Relaxed surfaces of Nb6C8Hf4Sn4Na (P2/m)

Miller indices refer to the conventional cell with roughly a = 5.6 Å, b = 3.2 Å, c = 20.5 Å, beta = 90.0°. A slab's termination, or an adsorbate's site, needn't be the most stable one. Unless it was free, the lattice is the bulk crystal's, which may come from another functional.

A (001) slab (16 C, 8 Hf, 2 Na, 12 Nb and 8 Sn atoms), relaxed in r2SCAN:
46
Lattice="6.425 0 0 3.2021 5.5701 0 0 0 35.659" pbc="T T F"
Na 9.618 5.565 7.799
Sn 6.415 3.712 10.14
Sn 1.624 0.94 10.215
Sn 4.791 0.94 10.217
Sn 3.203 3.685 10.217
Nb 3.207 1.856 12.636
Nb 6.42 1.857 12.637
Nb 4.81 4.64 12.637
Nb 8.019 4.64 12.637
C 4.813 2.785 13.805
C 8.024 2.785 13.805
C 6.413 5.569 13.805
C 9.626 5.57 13.801
Hf 1.604 0.928 15.191
Hf 4.816 0.928 15.191
Hf 3.205 3.713 15.191
Hf 6.417 3.713 15.192
C 3.209 1.857 16.557
C 6.421 1.857 16.558
C 4.81 4.642 16.558
C 8.022 4.641 16.558
Nb 0 0 17.83
Nb 3.212 0.001 17.83
Nb 1.601 2.785 17.83
Nb 4.813 2.785 17.829
C 1.605 0.929 19.102
C 4.817 0.928 19.101
C 3.206 3.714 19.101
C 6.419 3.714 19.101
Hf 3.21 1.857 20.468
Hf 6.422 1.857 20.468
Hf 4.811 4.642 20.468
Hf 8.023 4.642 20.467
C 0.001 0 21.854
C 3.214 0 21.854
C 1.602 2.786 21.854
C 4.815 2.786 21.858
Nb 1.606 0.929 23.023
Nb 4.819 0.928 23.022
Nb 3.206 3.715 23.022
Nb 6.421 3.715 23.022
Sn 3.19 1.846 25.444
Sn 6.448 1.845 25.442
Sn 4.813 4.67 25.442
Sn 8.026 4.644 25.519
Na 4.823 2.79 27.86

A (001) slab (8 C, 4 Hf, 1 Na, 6 Nb and 4 Sn atoms), relaxed in r2SCAN with the first 14 atoms held:
23
Lattice="3.2177 0 0 0 5.5612 0 0 0 32.9726" pbc="T T F"
Nb 1.609 0.925 12.64
Nb 0 3.706 12.633
C 1.609 2.78 13.805
C 0 5.56 13.806
Hf 0 1.853 15.192
Hf 1.609 4.633 15.191
C 1.609 0.927 16.558
C 0 3.707 16.557
Nb 0 0 17.83
Nb 1.609 2.781 17.83
C 0 1.854 19.102
C 1.609 4.634 19.101
Hf 1.609 0.928 20.468
Hf 0 3.708 20.467
Na 0 5.49 7.697
Sn 0 1.867 10.207
Sn 1.609 4.624 10.261
C 0 0.001 21.86
C 1.609 2.782 21.86
Nb 0 1.855 23.015
Nb 1.609 4.635 23.014
Sn 1.609 0.928 25.528
Sn 0 3.71 25.523
